Relaxed crystal structures

La2CdSb4 (P-4m2), relaxed in r2SCAN:
{"group": "P-4m2", "cell": {"a": 4.385, "c": 11.192}, "sites": [["La", "2g", 0, 0.5, 0.2623], ["Cd", "1a", 0, 0, 0], ["Sb", "1c", 0.5, 0.5, 0.5], ["Sb", "1d", 0, 0, 0.5], ["Sb", "2g", 0, 0.5, 0.8352]]}

SrLa4Sb4Te (I4/mmm), relaxed in r2SCAN:
{"group": "I4/mmm", "cell": {"a": 4.653, "c": 33.033}, "sites": [["Sr", "2a", 0, 0, 0], ["Te", "2b", 0, 0, 0.5], ["Sb", "4e", 0, 0, 0.1014], ["La", "4e", 0, 0, 0.2004], ["Sb", "4e", 0, 0, 0.2997], ["La", "4e", 0, 0, 0.3987]]}

CaLa4Sb4Te (I4/mmm), relaxed in r2SCAN:
{"group": "I4/mmm", "cell": {"a": 4.623, "c": 32.692}, "sites": [["Ca", "2a", 0, 0, 0], ["Te", "2b", 0, 0, 0.5], ["Sb", "4e", 0, 0, 0.0989], ["La", "4e", 0, 0, 0.1995], ["Sb", "4e", 0, 0, 0.3], ["La", "4e", 0, 0, 0.4001]]}

BaLa4Sb4Se (I4/mmm), relaxed in r2SCAN:
{"group": "I4/mmm", "cell": {"a": 4.645, "c": 33.014}, "sites": [["Ba", "2a", 0, 0, 0], ["Se", "2b", 0, 0, 0.5], ["Sb", "4e", 0, 0, 0.1028], ["La", "4e", 0, 0, 0.2011], ["Sb", "4e", 0, 0, 0.3007], ["La", "4e", 0, 0, 0.4005]]}

SrLa4Sb4Se (I4/mmm), relaxed in r2SCAN:
{"group": "I4/mmm", "cell": {"a": 4.614, "c": 32.556}, "sites": [["Sr", "2a", 0, 0, 0], ["Se", "2b", 0, 0, 0.5], ["Sb", "4e", 0, 0, 0.1001], ["La", "4e", 0, 0, 0.2001], ["Sb", "4e", 0, 0, 0.3012], ["La", "4e", 0, 0, 0.4028]]}
